Relaxed structures from a DFT study of the etch step (*O)2SiF2 + HCl(g) → (*O)SiClF2 + *OH (HCl breaking the Si-O back bond; once the site has reacted with 1 HF) on amorphous SiO2 with 4.1 OH per nm²

They can include metastable forms and reference structures, such as a clean host or a free molecule. Learned potentials proposed many of the starting structures, and made any amorphous part.

A slab (ClF2H13O59Si29), relaxed in r2SCAN+rVV10 with the first 34 atoms held:
104
Lattice="12.0481 0 0 -0.1842 12.0409 0 0 0 25" pbc="T T F"
H 6.495 8.504 6
H 1.397 2.37 6.221
H 5.891 4.253 6.189
H 11.44 11.547 6.235
O 0.269 11.591 6.618
O 0.771 2.226 6.933
O 8.161 3.645 7.092
H 10.633 4.226 7.212
Si 6.606 3.958 7.436
Si 6.571 8.685 7.449
Si 0.771 0.764 7.654
O 7.192 10.182 7.744
H 2.94 4.14 7.884
Si 9.444 3.98 8.027
O 5.941 2.668 8.148
O 7.549 7.546 8.092
O 5.076 8.57 8.086
O 2.237 0.405 8.21
O 6.488 5.182 8.481
O 9.145 0.083 8.704
O 11.695 0.874 8.784
O 9.067 5.368 8.81
O 3.884 10.753 8.875
O 9.703 2.679 8.951
Si 7.654 6.183 8.968
Si 7.948 10.878 9.001
Si 3.326 0.06 9.347
Si 10.2 1.178 9.301
Si 4.285 9.267 9.312
O 8.806 9.659 9.647
O 2.968 8.441 9.835
O 6.863 11.426 10.101
O 5.329 9.28 10.562
O 2.308 11.819 10.685
Si 2.954 4.261 9.35
O 2.951 5.859 9.502
Si 5.351 2.515 9.647
O 4.477 1.151 9.658
O 4.33 3.71 9.998
O 1.73 3.544 10.171
O 7.349 6.472 10.523
Si 2.856 7.021 10.589
O 6.604 2.63 10.654
O 10.269 1.038 10.907
Si 9.265 9.524 11.196
O 1.443 6.812 11.355
O 10.81 9.909 11.393
O 4.165 7.03 11.562
Si 1.295 3.241 11.716
Si 7.152 11.56 11.708
O 11.731 3.066 11.779
O 9.003 8.049 11.767
O 9.051 3.143 11.903
Si 4.989 8.396 11.911
Si 10.381 2.208 12.031
Si 7.516 2.565 11.996
Si 7.69 7.116 11.953
O 8.364 10.55 12.076
Si 2.063 0.265 12.156
O 7.778 0.977 12.182
O 2.034 1.888 12.255
O 0.374 11.768 12.345
O 6.435 8.002 12.499
O 1.709 4.53 12.628
Si 11.634 10.407 12.684
Si 1.222 6.074 12.787
O 5.964 11.183 12.751
O 4.019 9.231 12.895
O 8.022 6.025 13.072
O 0.571 9.202 13.096
O 6.707 3.232 13.201
O 2.804 11.594 13.284
O 11.752 6.109 13.369
O 10.458 1.505 13.488
O 2.046 7.042 13.822
H 7.206 3.649 13.925
O 10.633 10.861 13.894
Si 3.434 10.27 13.987
H 7.933 9.788 14.211
Si 1.28 8.399 14.327
Si 6.122 11.046 14.375
Si 10.685 0.312 14.536
Si 8.28 6.155 14.673
O 7.145 9.832 14.768
Si 11.279 6.531 14.893
O 9.713 6.894 14.895
O 2.349 9.47 14.911
O 4.65 10.73 14.948
O 6.856 0.368 15.057
O 8.258 4.591 15.11
O 0.018 0.687 15.34
O 0.097 7.875 15.306
H 7.059 7.927 15.346
H 0.987 2.175 15.521
O 7.136 6.969 15.455
O 9.463 0.249 15.584
Cl 1.821 3.153 15.764
H 0.216 4.773 15.943
O 11.474 5.331 15.947
H 0.312 0.076 16.022
H 8.363 4.307 16.02
Si 8.016 0.659 16.126
F 7.993 2.191 16.483
F 7.568 11.923 17.462

A slab (ClF2H13O59Si29), relaxed in r2SCAN+rVV10 with the first 34 atoms held:
104
Lattice="12.0481 0 0 -0.1842 12.0409 0 0 0 25" pbc="T T F"
H 6.495 8.504 6
H 1.397 2.37 6.221
H 5.891 4.253 6.189
H 11.44 11.547 6.235
O 0.269 11.591 6.618
O 0.771 2.226 6.933
O 8.161 3.645 7.092
H 10.633 4.226 7.212
Si 6.606 3.958 7.436
Si 6.571 8.685 7.449
Si 0.771 0.764 7.654
O 7.192 10.182 7.744
H 2.94 4.14 7.884
Si 9.444 3.98 8.027
O 5.941 2.668 8.148
O 7.549 7.546 8.092
O 5.076 8.57 8.086
O 2.237 0.405 8.21
O 6.488 5.182 8.481
O 9.145 0.083 8.704
O 11.695 0.874 8.784
O 9.067 5.368 8.81
O 3.884 10.753 8.875
O 9.703 2.679 8.951
Si 7.654 6.183 8.968
Si 7.948 10.878 9.001
Si 3.326 0.06 9.347
Si 10.2 1.178 9.301
Si 4.285 9.267 9.312
O 8.806 9.659 9.647
O 2.968 8.441 9.835
O 6.863 11.426 10.101
O 5.329 9.28 10.562
O 2.308 11.819 10.685
Si 2.943 4.269 9.35
O 2.964 5.867 9.488
Si 5.341 2.519 9.643
O 4.48 1.149 9.657
O 4.315 3.707 9.997
O 1.714 3.578 10.183
O 7.355 6.471 10.525
Si 2.863 7.02 10.585
O 6.584 2.659 10.665
O 10.259 1.036 10.905
Si 9.273 9.533 11.196
O 1.45 6.797 11.348
O 10.817 9.912 11.394
O 4.168 7.029 11.561
Si 1.286 3.243 11.725
Si 7.15 11.553 11.708
O 11.723 3.058 11.786
O 9.007 8.057 11.768
O 9.048 3.143 11.893
Si 4.991 8.397 11.913
Si 10.376 2.197 12.038
Si 7.522 2.565 11.98
Si 7.697 7.122 11.952
O 8.378 10.564 12.071
Si 2.064 0.269 12.157
O 7.748 0.981 12.174
O 2.037 1.892 12.233
O 0.371 11.78 12.335
O 6.437 7.997 12.499
O 1.685 4.525 12.662
Si 11.637 10.42 12.687
Si 1.216 6.078 12.785
O 5.973 11.162 12.755
O 4.025 9.227 12.902
O 8.04 6.032 13.071
O 0.583 9.215 13.089
O 6.75 3.244 13.223
O 2.805 11.585 13.275
O 11.74 6.138 13.353
O 10.409 1.49 13.486
O 2.038 7.044 13.824
H 7.296 3.683 13.912
O 10.643 10.868 13.9
Si 3.442 10.276 13.989
H 5.261 2.832 14.09
Si 1.285 8.414 14.322
H 7.981 9.804 14.311
Si 6.137 11.031 14.38
Si 10.725 0.326 14.554
Si 8.279 6.142 14.675
Cl 4.21 2.538 14.813
O 7.139 9.801 14.783
Si 11.297 6.54 14.888
O 9.722 6.842 14.937
O 2.36 9.471 14.914
O 4.662 10.73 14.949
O 6.914 0.349 15.032
O 8.234 4.567 15.083
O 0.061 0.749 15.28
O 0.097 7.892 15.301
H 7.049 7.911 15.342
O 7.137 6.953 15.458
O 9.509 0.244 15.62
O 11.562 5.329 15.927
H 0.404 0.206 15.992
H 8.265 4.252 15.989
H 0.395 4.967 16.035
Si 8.051 0.651 16.125
F 8.005 2.19 16.464
F 7.571 11.931 17.462

A slab (ClF2H13O59Si29), relaxed in r2SCAN+rVV10 with the first 34 atoms held:
104
Lattice="12.0481 0 0 -0.1842 12.0409 0 0 0 25" pbc="T T F"
H 6.495 8.504 6
H 1.397 2.37 6.221
H 5.891 4.253 6.189
H 11.44 11.547 6.235
O 0.269 11.591 6.618
O 0.771 2.226 6.933
O 8.161 3.645 7.092
H 10.633 4.226 7.212
Si 6.606 3.958 7.436
Si 6.571 8.685 7.449
Si 0.771 0.764 7.654
O 7.192 10.182 7.744
H 2.94 4.14 7.884
Si 9.444 3.98 8.027
O 5.941 2.668 8.148
O 7.549 7.546 8.092
O 5.076 8.57 8.086
O 2.237 0.405 8.21
O 6.488 5.182 8.481
O 9.145 0.083 8.704
O 11.695 0.874 8.784
O 9.067 5.368 8.81
O 3.884 10.753 8.875
O 9.703 2.679 8.951
Si 7.654 6.183 8.968
Si 7.948 10.878 9.001
Si 3.326 0.06 9.347
Si 10.2 1.178 9.301
Si 4.285 9.267 9.312
O 8.806 9.659 9.647
O 2.968 8.441 9.835
O 6.863 11.426 10.101
O 5.329 9.28 10.562
O 2.308 11.819 10.685
Si 2.948 4.264 9.352
O 2.961 5.864 9.494
Si 5.348 2.516 9.644
O 4.478 1.149 9.658
O 4.319 3.704 9.999
O 1.717 3.577 10.19
O 7.369 6.473 10.529
O 6.607 2.644 10.638
Si 2.864 7.02 10.585
O 10.26 1.034 10.905
Si 9.278 9.54 11.193
O 1.451 6.801 11.353
O 10.825 9.921 11.378
O 4.167 7.029 11.564
Si 1.283 3.242 11.729
Si 7.156 11.561 11.707
O 11.724 3.046 11.797
O 9.014 8.067 11.778
O 9.045 3.141 11.901
Si 4.995 8.396 11.911
Si 10.366 2.19 12.045
Si 7.506 2.573 11.986
Si 7.708 7.124 11.958
O 8.388 10.575 12.067
Si 2.074 0.277 12.158
O 7.745 0.985 12.181
O 2.056 1.902 12.25
O 0.379 11.797 12.34
O 6.438 7.987 12.502
O 1.675 4.527 12.67
Si 11.638 10.437 12.673
Si 1.209 6.08 12.785
O 5.982 11.148 12.752
O 4.023 9.227 12.894
O 8.068 6.042 13.084
O 0.595 9.232 13.06
O 6.682 3.258 13.171
O 11.723 6.145 13.344
O 2.829 11.603 13.272
O 10.403 1.485 13.493
O 2.014 7.05 13.835
H 7.18 3.645 13.913
O 10.635 10.869 13.879
Si 3.452 10.282 13.982
Si 1.286 8.448 14.301
H 8.015 9.829 14.339
Si 6.148 11.021 14.375
Si 10.718 0.311 14.563
Si 8.275 6.104 14.691
O 7.159 9.801 14.785
Si 11.322 6.578 14.873
O 2.369 9.479 14.904
O 4.674 10.716 14.946
O 6.887 0.348 15.038
O 9.744 6.742 15.002
O 8.209 4.535 15.102
O 0.07 0.559 15.326
O 0.078 7.947 15.278
H 7.066 7.9 15.331
O 7.156 6.946 15.473
O 9.479 0.261 15.605
O 11.821 5.416 15.929
H 0.082 1.267 15.982
H 8.185 4.217 16.008
Si 8.027 0.655 16.126
H 0.593 5.607 16.391
F 7.933 2.187 16.481
H 11.294 3.978 16.646
Cl 11.053 2.896 17.359
F 7.56 11.917 17.459

A slab (ClF2H13O59Si29), relaxed in r2SCAN+rVV10 with the first 34 atoms held:
104
Lattice="12.0481 0 0 -0.1842 12.0409 0 0 0 25" pbc="T T F"
H 6.495 8.504 6
H 1.397 2.37 6.221
H 5.891 4.253 6.189
H 11.44 11.547 6.235
O 0.269 11.591 6.618
O 0.771 2.226 6.933
O 8.161 3.645 7.092
H 10.633 4.226 7.212
Si 6.606 3.958 7.436
Si 6.571 8.685 7.449
Si 0.771 0.764 7.654
O 7.192 10.182 7.744
H 2.94 4.14 7.884
Si 9.444 3.98 8.027
O 5.941 2.668 8.148
O 7.549 7.546 8.092
O 5.076 8.57 8.086
O 2.237 0.405 8.21
O 6.488 5.182 8.481
O 9.145 0.083 8.704
O 11.695 0.874 8.784
O 9.067 5.368 8.81
O 3.884 10.753 8.875
O 9.703 2.679 8.951
Si 7.654 6.183 8.968
Si 7.948 10.878 9.001
Si 3.326 0.06 9.347
Si 10.2 1.178 9.301
Si 4.285 9.267 9.312
O 8.806 9.659 9.647
O 2.968 8.441 9.835
O 6.863 11.426 10.101
O 5.329 9.28 10.562
O 2.308 11.819 10.685
Si 2.953 4.273 9.351
O 2.975 5.871 9.488
Si 5.341 2.516 9.635
O 4.48 1.15 9.658
O 4.326 3.709 10.003
O 1.728 3.58 10.183
O 7.353 6.449 10.536
O 6.621 2.65 10.607
Si 2.858 7.021 10.588
O 10.253 1.027 10.905
Si 9.265 9.531 11.204
O 1.448 6.792 11.347
O 10.815 9.876 11.419
O 4.162 7.034 11.566
Si 1.291 3.254 11.724
Si 7.149 11.565 11.709
O 9.063 3.149 11.832
O 11.727 3.065 11.763
O 8.967 8.058 11.785
Si 7.537 2.582 11.933
Si 4.973 8.409 11.916
Si 10.386 2.204 12.019
Si 7.666 7.116 11.965
O 8.4 10.604 12.058
Si 2.055 0.269 12.156
O 7.688 1.008 12.212
O 2.026 1.893 12.235
O 0.361 11.777 12.317
O 6.413 7.995 12.509
O 1.679 4.532 12.664
Si 11.634 10.42 12.702
O 5.982 11.132 12.748
Si 1.22 6.091 12.799
O 4.012 9.247 12.894
O 6.805 3.373 13.15
O 7.949 6.005 13.112
O 0.59 9.233 13.12
H 7.071 4.308 13.198
O 2.799 11.597 13.276
O 11.745 6.176 13.355
O 10.4 1.526 13.48
O 2.059 7.064 13.812
O 10.631 10.898 13.898
Si 3.442 10.293 13.996
H 5.289 2.904 14.083
Si 1.312 8.425 14.342
Si 6.148 11.027 14.375
Si 10.739 0.352 14.547
H 8.038 9.838 14.489
Cl 4.242 2.515 14.749
Si 8.325 6.273 14.704
O 9.707 7.122 14.736
O 7.13 9.795 14.813
Si 11.25 6.643 14.859
O 2.389 9.475 14.93
O 4.673 10.745 14.943
O 6.937 0.356 14.984
O 0.116 0.603 15.263
O 0.137 7.901 15.327
H 6.948 7.951 15.29
O 8.677 4.845 15.378
O 7.126 7.014 15.464
O 9.523 0.336 15.619
H 0.333 1.454 15.647
H 8.043 4.158 15.601
O 11.408 5.438 15.921
H 10.6 4.923 16.045
Si 8.051 0.769 16.059
F 7.975 2.337 16.23
F 7.739 0.146 17.46

A slab (ClF2H13O59Si29), relaxed in r2SCAN+rVV10 with the first 34 atoms held:
104
Lattice="12.0481 0 0 -0.1842 12.0409 0 0 0 25" pbc="T T F"
H 6.495 8.504 6
H 1.397 2.37 6.221
H 5.891 4.253 6.189
H 11.44 11.547 6.235
O 0.269 11.591 6.618
O 0.771 2.226 6.933
O 8.161 3.645 7.092
H 10.633 4.226 7.212
Si 6.606 3.958 7.436
Si 6.571 8.685 7.449
Si 0.771 0.764 7.654
O 7.192 10.182 7.744
H 2.94 4.14 7.884
Si 9.444 3.98 8.027
O 5.941 2.668 8.148
O 7.549 7.546 8.092
O 5.076 8.57 8.086
O 2.237 0.405 8.21
O 6.488 5.182 8.481
O 9.145 0.083 8.704
O 11.695 0.874 8.784
O 9.067 5.368 8.81
O 3.884 10.753 8.875
O 9.703 2.679 8.951
Si 7.654 6.183 8.968
Si 7.948 10.878 9.001
Si 3.326 0.06 9.347
Si 10.2 1.178 9.301
Si 4.285 9.267 9.312
O 8.806 9.659 9.647
O 2.968 8.441 9.835
O 6.863 11.426 10.101
O 5.329 9.28 10.562
O 2.308 11.819 10.685
Si 2.966 4.269 9.351
O 2.989 5.867 9.487
Si 5.351 2.511 9.64
O 4.479 1.149 9.66
O 4.336 3.705 10.006
O 1.74 3.572 10.182
O 7.347 6.446 10.54
O 6.628 2.631 10.616
Si 2.868 7.018 10.586
O 10.263 1.022 10.903
Si 9.264 9.525 11.203
O 1.459 6.774 11.344
O 10.82 9.86 11.403
O 4.17 7.036 11.567
Si 1.295 3.244 11.718
Si 7.155 11.562 11.713
O 9.074 3.144 11.833
O 11.734 3.061 11.76
O 8.974 8.047 11.77
Si 7.545 2.577 11.948
Si 4.975 8.415 11.916
Si 10.392 2.197 12.018
Si 7.66 7.128 11.965
O 8.397 10.596 12.049
Si 2.044 0.26 12.151
O 7.717 0.999 12.222
O 2.026 1.885 12.248
O 0.36 11.754 12.315
O 6.419 8.03 12.507
O 1.703 4.513 12.667
Si 11.64 10.387 12.69
Si 1.236 6.071 12.795
O 5.967 11.174 12.756
O 4 9.251 12.884
O 7.921 6.047 13.148
O 0.597 9.196 13.105
O 6.822 3.341 13.174
H 7.099 4.267 13.262
O 2.786 11.6 13.281
O 11.763 6.142 13.355
O 10.427 1.509 13.475
O 2.076 7.041 13.809
O 10.649 10.85 13.889
Si 3.418 10.28 13.986
Si 1.313 8.396 14.335
Si 6.065 11.235 14.391
Si 10.657 0.294 14.528
Si 8.281 6.428 14.72
O 9.732 7.141 14.72
Cl 4.043 2.54 14.754
Si 11.249 6.615 14.849
O 6.489 0.733 14.911
O 2.376 9.459 14.925
O 4.628 10.763 14.939
O 7.223 10.276 14.978
H 7.157 8.321 15.23
H 8.061 10.72 15.209
H 8.631 0.865 15.303
O 0.156 7.855 15.329
O 9.308 0.196 15.448
O 12.002 0.546 15.391
O 7.162 7.363 15.385
O 8.458 5.032 15.526
Si 5.628 1.812 15.733
H 0.09 1.39 15.826
H 7.71 4.475 15.763
O 11.352 5.391 15.899
F 6.616 2.982 16.135
H 10.505 4.974 16.102
F 5.146 1.191 17.09

A slab (ClF2H13O59Si29), relaxed in r2SCAN+rVV10 with the first 34 atoms held:
104
Lattice="12.0481 0 0 -0.1842 12.0409 0 0 0 25" pbc="T T F"
H 6.495 8.504 6
H 1.397 2.37 6.221
H 5.891 4.253 6.189
H 11.44 11.547 6.235
O 0.269 11.591 6.618
O 0.771 2.226 6.933
O 8.161 3.645 7.092
H 10.633 4.226 7.212
Si 6.606 3.958 7.436
Si 6.571 8.685 7.449
Si 0.771 0.764 7.654
O 7.192 10.182 7.744
H 2.94 4.14 7.884
Si 9.444 3.98 8.027
O 5.941 2.668 8.148
O 7.549 7.546 8.092
O 5.076 8.57 8.086
O 2.237 0.405 8.21
O 6.488 5.182 8.481
O 9.145 0.083 8.704
O 11.695 0.874 8.784
O 9.067 5.368 8.81
O 3.884 10.753 8.875
O 9.703 2.679 8.951
Si 7.654 6.183 8.968
Si 7.948 10.878 9.001
Si 3.326 0.06 9.347
Si 10.2 1.178 9.301
Si 4.285 9.267 9.312
O 8.806 9.659 9.647
O 2.968 8.441 9.835
O 6.863 11.426 10.101
O 5.329 9.28 10.562
O 2.308 11.819 10.685
Si 2.945 4.269 9.351
O 2.969 5.867 9.495
Si 5.347 2.519 9.649
O 4.481 1.15 9.66
O 4.315 3.705 9.998
O 1.715 3.58 10.188
O 7.343 6.47 10.525
Si 2.87 7.022 10.59
O 6.578 2.673 10.689
O 10.269 1.045 10.905
Si 9.27 9.521 11.195
O 1.457 6.796 11.353
O 10.819 9.898 11.386
O 4.173 7.037 11.569
Si 1.283 3.247 11.729
Si 7.149 11.527 11.709
O 11.721 3.064 11.799
O 9.014 8.037 11.752
O 9.042 3.146 11.911
Si 7.689 7.13 11.95
Si 4.991 8.411 11.919
Si 10.372 2.2 12.042
Si 7.524 2.538 11.999
O 7.778 0.957 12.142
O 8.379 10.548 12.064
Si 2.058 0.272 12.153
O 2.039 1.897 12.246
O 0.366 11.779 12.322
O 6.44 8.019 12.503
O 1.691 4.524 12.67
Si 11.645 10.408 12.669
Si 1.219 6.078 12.789
O 5.957 11.174 12.75
O 4.01 9.236 12.895
O 8.008 6.036 13.078
O 0.601 9.211 13.069
O 6.755 3.062 13.321
O 2.798 11.604 13.278
O 11.742 6.138 13.352
O 10.413 1.481 13.489
O 2.041 7.041 13.832
H 7.226 3.648 13.947
O 10.666 10.856 13.896
Si 3.444 10.289 13.986
Si 1.292 8.42 14.315
H 6.579 1.451 14.395
Si 6.101 11.231 14.398
Si 10.767 0.314 14.536
Si 8.243 6.211 14.678
O 6.71 0.65 14.931
Si 11.298 6.548 14.884
O 9.723 6.828 14.934
O 2.36 9.48 14.91
O 7.17 10.128 14.948
O 4.646 10.77 14.941
H 8.089 10.419 14.974
O 8.086 4.663 15.158
O 0.101 0.761 15.251
O 0.094 7.905 15.289
H 7.137 8.098 15.266
O 7.155 7.14 15.408
O 9.55 0.186 15.619
O 11.578 5.346 15.933
H 0.412 0.273 16.016
H 8.271 4.361 16.049
H 0.43 5.092 16.14
F 8.376 2.295 16.679
Si 8.944 0.85 16.94
F 7.628 11.987 17.527
Cl 10.382 1.039 18.351

A slab (ClF2H13O59Si29), relaxed in r2SCAN+rVV10 with the first 34 atoms held:
104
Lattice="12.0481 0 0 -0.1842 12.0409 0 0 0 25" pbc="T T F"
H 6.495 8.504 6
H 1.397 2.37 6.221
H 5.891 4.253 6.189
H 11.44 11.547 6.235
O 0.269 11.591 6.618
O 0.771 2.226 6.933
O 8.161 3.645 7.092
H 10.633 4.226 7.212
Si 6.606 3.958 7.436
Si 6.571 8.685 7.449
Si 0.771 0.764 7.654
O 7.192 10.182 7.744
H 2.94 4.14 7.884
Si 9.444 3.98 8.027
O 5.941 2.668 8.148
O 7.549 7.546 8.092
O 5.076 8.57 8.086
O 2.237 0.405 8.21
O 6.488 5.182 8.481
O 9.145 0.083 8.704
O 11.695 0.874 8.784
O 9.067 5.368 8.81
O 3.884 10.753 8.875
O 9.703 2.679 8.951
Si 7.654 6.183 8.968
Si 7.948 10.878 9.001
Si 3.326 0.06 9.347
Si 10.2 1.178 9.301
Si 4.285 9.267 9.312
O 8.806 9.659 9.647
O 2.968 8.441 9.835
O 6.863 11.426 10.101
O 5.329 9.28 10.562
O 2.308 11.819 10.685
Si 2.947 4.269 9.35
O 2.965 5.866 9.497
Si 5.346 2.519 9.649
O 4.479 1.151 9.66
O 4.317 3.707 9.997
O 1.719 3.571 10.183
O 7.343 6.469 10.525
Si 2.868 7.023 10.592
O 6.577 2.669 10.687
O 10.269 1.049 10.906
Si 9.269 9.521 11.196
O 1.455 6.795 11.355
O 10.816 9.898 11.394
O 4.172 7.037 11.569
Si 1.283 3.247 11.723
Si 7.148 11.529 11.709
O 11.719 3.075 11.789
O 9.013 8.037 11.751
O 9.036 3.154 11.902
Si 7.689 7.13 11.949
Si 4.99 8.411 11.92
Si 10.369 2.212 12.036
Si 7.522 2.538 11.997
O 7.783 0.958 12.142
O 8.375 10.546 12.065
Si 2.056 0.267 12.154
O 2.028 1.894 12.253
O 0.364 11.775 12.317
O 6.439 8.016 12.503
O 1.694 4.522 12.664
Si 11.636 10.413 12.679
Si 1.217 6.074 12.79
O 5.957 11.178 12.75
O 4.011 9.238 12.894
O 8.014 6.038 13.078
O 0.582 9.212 13.091
O 6.751 3.058 13.318
O 11.734 6.128 13.342
O 2.797 11.6 13.277
O 10.415 1.514 13.492
O 2.031 7.041 13.832
H 7.213 3.653 13.943
O 10.652 10.879 13.896
Si 3.442 10.286 13.991
Si 1.288 8.42 14.325
H 6.579 1.449 14.401
Si 6.099 11.229 14.398
Si 10.77 0.332 14.533
Si 8.245 6.205 14.678
O 6.703 0.647 14.936
Si 11.32 6.53 14.881
O 9.74 6.778 14.947
O 2.367 9.468 14.913
O 7.175 10.13 14.946
O 4.648 10.765 14.942
H 8.092 10.425 14.969
O 8.056 4.66 15.155
O 0.145 0.601 15.256
O 0.095 7.893 15.304
H 7.158 8.111 15.264
O 7.177 7.153 15.412
O 9.548 0.257 15.611
H 0.351 1.477 15.588
O 11.725 5.314 15.882
H 8.146 4.365 16.062
F 8.264 2.318 16.643
H 0.305 5.508 16.578
Si 8.935 0.92 16.927
F 7.692 12.006 17.569
Cl 10.389 1.27 18.288
